Relaxed point defects in Ga3SSe2 (Cmcm)

Each is one defect in a periodic cell, named by the atoms that it adds and removes. Nearby atoms may have rearranged, and its site needn't be the most stable one. Unless it was free, the lattice is the bulk crystal's, which may come from another functional.

One S vacancy (Ga36S11Se24, charge +2), relaxed in r2SCAN+rVV10:
71
Lattice="-11.0824 0 0 -5.5412 9.6 0 0 0 -15.9783" pbc="T T T"
Se -1.849 1.099 -14.354
Se -9.269 7.46 -14.372
Se -9.273 1.119 -14.347
S -5.566 1.086 -14.292
Se -7.446 4.287 -14.349
Se -3.662 4.281 -14.336
Se -12.913 7.446 -14.348
S -5.558 7.478 -14.286
Ga -7.347 2.122 -13.191
Ga -3.774 2.105 -13.2
Ga -5.554 5.419 -13.203
Ga -14.85 8.503 -13.213
Ga -7.352 8.503 -13.21
Ga -11.087 8.625 -13.197
Ga -11.109 2.124 -13.108
Ga -12.919 5.343 -13.117
Ga -9.212 5.392 -13.086
Ga -7.337 2.123 -10.761
Ga -3.784 2.104 -10.764
Ga -5.553 5.417 -10.767
Ga -14.845 8.514 -10.775
Ga -7.346 8.511 -10.774
Ga -11.087 8.635 -10.764
Ga -11.099 2.247 -10.633
Ga -12.869 5.312 -10.643
Ga -9.311 5.319 -10.621
S -5.563 1.087 -9.663
S -5.551 7.485 -9.7
Se -9.24 1.079 -9.61
Se -1.873 1.073 -9.607
S -11.094 4.291 -9.574
Se -7.378 4.279 -9.583
Se -3.716 4.276 -9.607
Se -12.938 7.501 -9.605
Se -9.244 7.513 -9.581
Se -7.374 2.116 -6.404
Se -3.675 2.119 -6.412
Se -12.924 5.316 -6.402
Se -9.22 5.318 -6.4
Se -14.757 8.515 -6.4
Se -7.377 8.514 -6.4
S -11.065 2.111 -6.315
S -5.525 5.312 -6.308
S -11.065 8.512 -6.303
Ga -5.52 0.995 -5.251
Ga -11.072 4.19 -5.258
Ga -9.265 1.078 -5.245
Ga -1.782 1.08 -5.246
Ga -7.326 4.278 -5.24
Ga -3.728 4.271 -5.241
Ga -5.528 7.391 -5.25
Ga -12.862 7.475 -5.239
Ga -9.265 7.473 -5.236
Ga -5.53 0.996 -2.809
Ga -9.265 1.076 -2.805
Ga -1.787 1.078 -2.804
Ga -11.07 4.189 -2.826
Ga -7.334 4.28 -2.799
Ga -3.725 4.274 -2.802
Ga -5.533 7.392 -2.801
Ga -12.864 7.475 -2.797
Ga -9.267 7.47 -2.798
S -11.066 2.12 -1.75
S -5.527 5.315 -1.743
S -11.064 8.519 -1.746
Se -7.374 2.116 -1.646
Se -3.683 2.116 -1.645
Se -12.907 5.307 -1.648
Se -9.238 5.308 -1.642
Se -14.765 8.516 -1.649
Se -7.376 8.517 -1.643
